Relaxed point defects in C3OF2 (P21/c)

Each is one defect in a periodic cell, named by the atoms that it adds and removes. Nearby atoms may have rearranged, and its site needn't be the most stable one. Unless it was free, the lattice is the bulk crystal's, which may come from another functional.

Al in place of one C atom (AlC47F32O16, charge +1), loosely relaxed in r2SCAN+rVV10:
96
Lattice="0 10.321 0 -3.8422 5.1605 -8.1026 -13.0792 0 0.1918" pbc="T T T"
C -11.509 6.038 -7.967
C -4.889 6.094 -7.986
C -9.163 9.352 -8.015
C -9.247 14.635 -8.011
F -5.995 12.156 -7.931
F -12.518 6.894 -7.844
C -11.315 11.186 -7.816
F -5.841 6.983 -7.722
F -12.266 12.095 -7.63
C -15.685 10.696 -7.355
C -3.75 11.615 -7.372
C -3.64 6.271 -7.279
C -15.653 5.315 -7.23
C -9.192 5.401 -7.23
C -9.011 10.395 -7.188
C -10.323 6.335 -7.146
C -10.08 11.395 -7.035
F -14.55 11.046 -6.783
O -3.661 12.628 -6.684
O -3.475 7.3 -6.557
F -14.546 5.515 -6.531
F -8.113 5.698 -6.509
F -7.892 10.594 -6.494
O -10.282 7.339 -6.443
O -9.956 12.372 -6.308
O -11.944 4.623 -5.525
O -5.288 4.844 -5.515
F -13.939 7.923 -5.543
O -12.04 9.865 -5.483
F -7.358 13.428 -5.539
F -14.081 13.285 -5.273
Al -3.603 8.394 -5.207
O -5.316 9.21 -5.245
F -7.987 7.942 -5.066
F -2.573 9.637 -4.968
C -5.187 3.799 -4.871
C -11.849 3.648 -4.789
C -11.876 8.862 -4.804
C -6.292 13.149 -4.803
C -12.886 7.794 -4.738
C -12.969 13.034 -4.593
C -6.928 7.624 -4.356
C -5.69 8.327 -4.402
F -9.618 4.237 -4.261
F -2.99 4.383 -4.216
C -3.984 3.508 -4.08
F -9.748 9.626 -4.104
C -10.613 3.394 -4.027
C -10.669 8.678 -3.974
C -6.228 12.082 -3.991
C -12.785 6.784 -3.867
F -7.229 11.22 -3.855
F -13.757 5.89 -3.689
C -6.696 6.465 -3.68
C -4.604 7.602 -3.652
C -12.858 12.013 -3.731
F -7.504 5.448 -3.583
F -13.851 11.167 -3.486
C -3.922 2.453 -3.254
C -10.507 2.369 -3.169
C -10.511 7.606 -3.182
C -5.042 11.815 -3.154
C -5.314 6.41 -3.114
C -11.568 6.589 -3.062
C -11.624 11.761 -2.967
F -3.992 8.362 -2.643
F -9.396 2.127 -2.486
F -2.864 2.2 -2.5
F -9.406 7.387 -2.475
O -4.986 10.834 -2.429
O -11.437 5.602 -2.347
O -4.917 5.559 -2.346
O -11.534 10.799 -2.208
O -13.353 8.258 -1.465
O -6.671 3.013 -1.445
F -2.353 4.763 -1.447
O -6.656 8.152 -1.405
F -8.781 9.831 -1.396
F -2.328 10.019 -1.394
O -13.322 3.051 -1.336
F -8.745 4.754 -1.21
C -1.252 5.051 -0.775
C -13.206 9.236 -0.752
C -6.551 3.979 -0.701
C -13.213 4.093 -0.702
C -6.595 9.169 -0.723
C -7.716 10.121 -0.658
C -1.21 10.228 -0.741
C -7.626 4.97 -0.528
F -10.969 3.557 -0.158
F -10.989 8.574 -0.199
F -4.361 3.288 -0.099
C -11.966 4.417 0.013
C -1.152 6.135 0.012
F -4.397 8.62 -0.008
C -11.951 9.443 0.018

Al in place of one C atom (AlC47F32O16, charge +3), loosely relaxed in r2SCAN+rVV10:
96
Lattice="0 10.321 0 -3.8422 5.1605 -8.1026 -13.0792 0 0.1918" pbc="T T T"
C -5.237 5.864 -8.022
Al -15.289 5.457 -7.898
C -11.405 6.121 -7.912
C -15.901 9.646 -7.902
F -6.294 6.629 -7.795
F -12.288 7.093 -7.745
C -11.388 11.235 -7.74
C -3.681 11.834 -7.639
F -12.358 12.099 -7.516
C -4.018 6.271 -7.341
C -15.743 10.842 -7.278
C -9.176 5.207 -7.201
C -9.049 10.507 -7.203
C -10.168 6.29 -7.126
O -16.467 13.098 -7.09
F -14.023 5.433 -6.875
C -10.173 11.412 -6.92
F -7.922 10.728 -6.552
F -14.641 11.176 -6.647
F -8.099 5.351 -6.456
O -3.983 7.13 -6.491
O -9.983 7.294 -6.45
O -10.102 12.286 -6.066
O -5.334 4.642 -5.582
F -7.31 8.31 -5.561
O -12.316 9.705 -5.618
O -5.144 9.972 -5.641
F -14.259 7.819 -5.508
F -7.448 13.276 -5.502
O -11.654 4.507 -5.381
C -12.11 8.691 -4.965
F -13.787 13.144 -5.041
C -13.122 7.615 -4.864
C -5.123 8.994 -4.902
C -5.278 3.662 -4.847
C -6.251 8.042 -4.83
C -6.398 13.034 -4.738
C -11.581 3.602 -4.57
F -9.947 9.447 -4.326
C -12.712 12.997 -4.307
F -3.077 4.24 -4.175
C -10.869 8.502 -4.19
F -2.932 9.523 -4.173
C -3.952 8.688 -4.058
C -4.083 3.387 -4.031
F -9.354 4.198 -3.999
C -12.945 6.558 -4.049
C -6.223 6.965 -3.994
F -7.246 6.154 -3.87
C -6.347 11.988 -3.896
F -13.891 5.651 -3.839
F -7.349 11.133 -3.756
C -10.364 3.407 -3.738
C -10.68 7.436 -3.389
C -3.898 7.583 -3.281
C -12.64 12.072 -3.318
C -4.029 2.343 -3.188
C -11.741 6.429 -3.216
C -5.035 6.655 -3.17
F -13.646 11.249 -3.056
C -5.153 11.714 -3.074
C -10.317 2.475 -2.757
F -9.569 7.261 -2.696
F -2.816 7.256 -2.597
C -11.469 1.668 -2.463
O -4.995 5.661 -2.46
F -2.965 2.097 -2.438
O -11.631 5.516 -2.395
O -5.085 10.715 -2.372
O -13.539 8.554 -2.14
F -9.244 2.301 -2.006
O -6.678 3.153 -1.521
O -6.894 8.185 -1.465
O -11.474 11.2 -1.464
F -2.65 9.797 -1.398
F -8.767 4.916 -1.253
F -2.412 4.86 -1.313
F -8.896 10.008 -1.275
O -13.46 3.073 -1.078
C -13.506 9.054 -1.035
C -6.578 4.101 -0.757
F -11.321 8.157 -0.822
C -1.495 9.988 -0.795
C -1.3 5.183 -0.722
C -6.739 9.158 -0.738
C -7.769 10.205 -0.596
C -13.3 4.153 -0.534
C -7.665 5.073 -0.545
F -4.361 3.474 -0.221
C -1.108 6.378 -0.102
F -4.603 8.366 -0.077
C -12.321 8.799 -0.108
C -5.341 4.324 0.021
F -2.055 7.307 -0.022
F -11.099 3.587 0.148
C -5.516 9.315 0.075

Al in place of one C atom (AlC47F32O16, atomic moments summing to 0.7 μB), loosely relaxed in r2SCAN+rVV10:
96
Lattice="0 10.321 0 -3.8422 5.1605 -8.1026 -13.0792 0 0.1918" pbc="T T T"
C -5.164 5.861 -8.011
C -5.057 11.119 -7.966
C -11.576 11.162 -7.954
C -11.535 6.128 -7.928
F -6.177 6.689 -7.81
F -12.476 7.05 -7.761
F -12.599 11.999 -7.816
F -6.056 11.985 -7.797
C -15.827 5.339 -7.366
C -3.887 6.243 -7.363
C -9.27 5.286 -7.232
C -15.786 10.456 -7.17
C -9.256 10.539 -7.215
C -3.819 11.407 -7.219
C -10.298 6.34 -7.149
C -10.394 11.465 -7.131
F -14.685 5.697 -6.797
O -3.806 7.276 -6.712
O -3.706 12.431 -6.555
F -8.187 5.457 -6.485
O -10.132 7.346 -6.473
F -14.699 10.72 -6.459
F -8.197 10.835 -6.468
O -10.356 12.471 -6.432
F -7.117 8.439 -5.643
O -5.541 4.773 -5.458
F -14.023 8.077 -5.457
O -11.982 9.853 -5.523
F -13.806 13.677 -5.535
O -11.653 4.994 -5.416
F -7.519 13.204 -5.183
C -6.231 7.857 -4.855
O -4.367 9.441 -4.933
C -5.331 3.739 -4.781
C -11.638 3.953 -4.766
C -11.886 8.879 -4.788
C -12.773 13.36 -4.761
C -12.971 7.887 -4.675
C -4.908 8.341 -4.611
C -6.337 13.035 -4.589
F -3.084 4.381 -4.36
F -9.683 9.522 -4.16
C -4.061 3.509 -4.129
F -9.449 4.432 -4.028
C -6.46 6.831 -3.986
C -10.675 8.654 -3.975
F -13.778 11.43 -3.973
C -12.757 12.258 -4.004
C -10.472 3.591 -3.943
F -3.049 6.976 -3.914
F -7.598 6.221 -3.798
C -12.862 6.845 -3.837
C -6.086 11.923 -3.84
F -13.795 5.908 -3.717
F -7.015 10.965 -3.678
C -4.259 7.574 -3.494
F -1.905 9.515 -3.447
C -3.851 2.415 -3.348
C -10.444 2.477 -3.198
Al -3.515 9.417 -3.155
C -4.84 11.742 -3.195
C -11.604 11.891 -3.156
C -5.267 6.534 -3.148
C -10.586 7.628 -3.118
C -11.668 6.638 -3.004
F -2.669 2.198 -2.75
F -9.38 2.121 -2.489
O -4.569 10.642 -2.504
O -11.612 10.869 -2.48
O -5.149 5.574 -2.412
F -9.516 7.413 -2.364
O -11.558 5.651 -2.284
F -2.363 4.716 -1.472
O -6.884 8.274 -1.55
O -13.332 3.001 -1.413
O -6.686 2.972 -1.413
F -8.843 4.626 -1.377
O -13.464 7.977 -1.312
F -8.957 10.02 -1.334
F -2.65 9.455 -1.031
C -6.788 9.222 -0.777
C -13.248 3.984 -0.689
C -6.637 3.994 -0.742
C -7.772 4.929 -0.654
C -1.29 4.933 -0.724
C -13.374 9 -0.644
C -1.44 9.88 -0.591
C -7.85 10.229 -0.633
F -11.082 8.566 -0.229
F -11.031 3.397 -0.091
F -4.417 3.492 -0.077
F -4.686 8.415 -0.039
C -12.1 9.39 -0.01
C -12.031 4.25 0.099
C -5.447 4.321 0.066
C -5.595 9.384 0.072

Al in place of one C atom (AlC47F32O16, charge +2, atomic moments summing to 0.7 μB), loosely relaxed in r2SCAN+rVV10:
96
Lattice="0 10.321 0 -3.8422 5.1605 -8.1026 -13.0792 0 0.1918" pbc="T T T"
C -5.199 5.891 -8.04
C -9.342 14.533 -7.996
C -11.417 6.149 -7.901
F -6.237 6.682 -7.8
F -12.312 7.118 -7.74
C -11.363 11.231 -7.713
C -3.711 11.835 -7.646
F -12.329 12.103 -7.472
C -3.957 6.273 -7.414
C -15.764 10.853 -7.322
C -9.167 5.271 -7.187
C -9.018 10.504 -7.208
C -10.18 6.335 -7.124
O -16.506 13.105 -7.094
F -14.019 5.41 -6.869
C -10.137 11.41 -6.916
F -14.648 11.201 -6.714
O -3.803 7.15 -6.604
F -7.881 10.734 -6.571
F -8.088 5.446 -6.441
O -10.015 7.341 -6.446
O -10.057 12.276 -6.052
O -5.308 4.672 -5.599
O -12.354 9.735 -5.58
O -5.245 9.892 -5.627
F -14.239 7.797 -5.524
F -7.438 13.328 -5.521
O -11.627 4.492 -5.411
F -7.468 8.326 -5.373
F -13.757 13.125 -5.094
C -5.257 3.688 -4.868
C -13.104 7.611 -4.867
C -12.124 8.717 -4.94
C -5.217 8.937 -4.856
C -6.385 13.069 -4.761
C -6.368 8.027 -4.697
C -11.556 3.588 -4.6
C -12.682 12.972 -4.358
F -10.002 9.547 -4.26
F -2.977 9.469 -4.259
F -3.042 4.241 -4.214
C -10.885 8.555 -4.157
C -4.058 3.396 -4.064
C -12.901 6.549 -4.069
C -3.998 8.635 -4.08
F -9.342 4.2 -3.996
F -13.823 5.609 -3.877
C -6.289 6.95 -3.893
C -6.343 12.024 -3.919
C -10.348 3.399 -3.752
F -7.362 11.186 -3.765
F -7.3 6.113 -3.724
C -10.666 7.483 -3.38
C -12.612 12.049 -3.372
C -3.921 7.538 -3.31
C -4.01 2.347 -3.228
C -11.691 6.432 -3.245
C -5.061 6.619 -3.148
F -13.616 11.221 -3.113
C -5.146 11.73 -3.109
C -10.305 2.465 -2.777
F -2.807 7.189 -2.679
F -9.555 7.325 -2.676
F -2.942 2.081 -2.486
C -11.451 11.966 -2.508
O -11.555 5.501 -2.449
O -4.986 5.618 -2.446
O -5.087 10.735 -2.4
O -13.594 8.544 -2.16
F -9.241 2.293 -2.011
O -6.681 3.156 -1.502
O -11.459 11.163 -1.518
O -6.885 8.189 -1.387
F -2.657 9.818 -1.369
F -2.425 4.822 -1.312
F -8.766 4.912 -1.212
F -8.897 9.999 -1.242
O -13.443 3.063 -1.113
C -13.528 9.039 -1.053
F -11.371 8.097 -0.861
C -1.489 10.001 -0.79
C -6.569 4.103 -0.738
C -1.309 5.149 -0.72
C -6.728 9.183 -0.689
C -7.765 10.226 -0.568
C -13.303 4.142 -0.545
C -7.653 5.078 -0.516
F -4.354 3.456 -0.215
C -1.128 6.351 -0.106
C -12.353 8.77 -0.134
C -5.323 4.321 0.028
F -2.086 7.274 -0.044
F -4.584 8.419 -0.034
F -11.089 3.603 0.114
Al -11.417 0.226 0.154
C -12.069 4.488 0.171
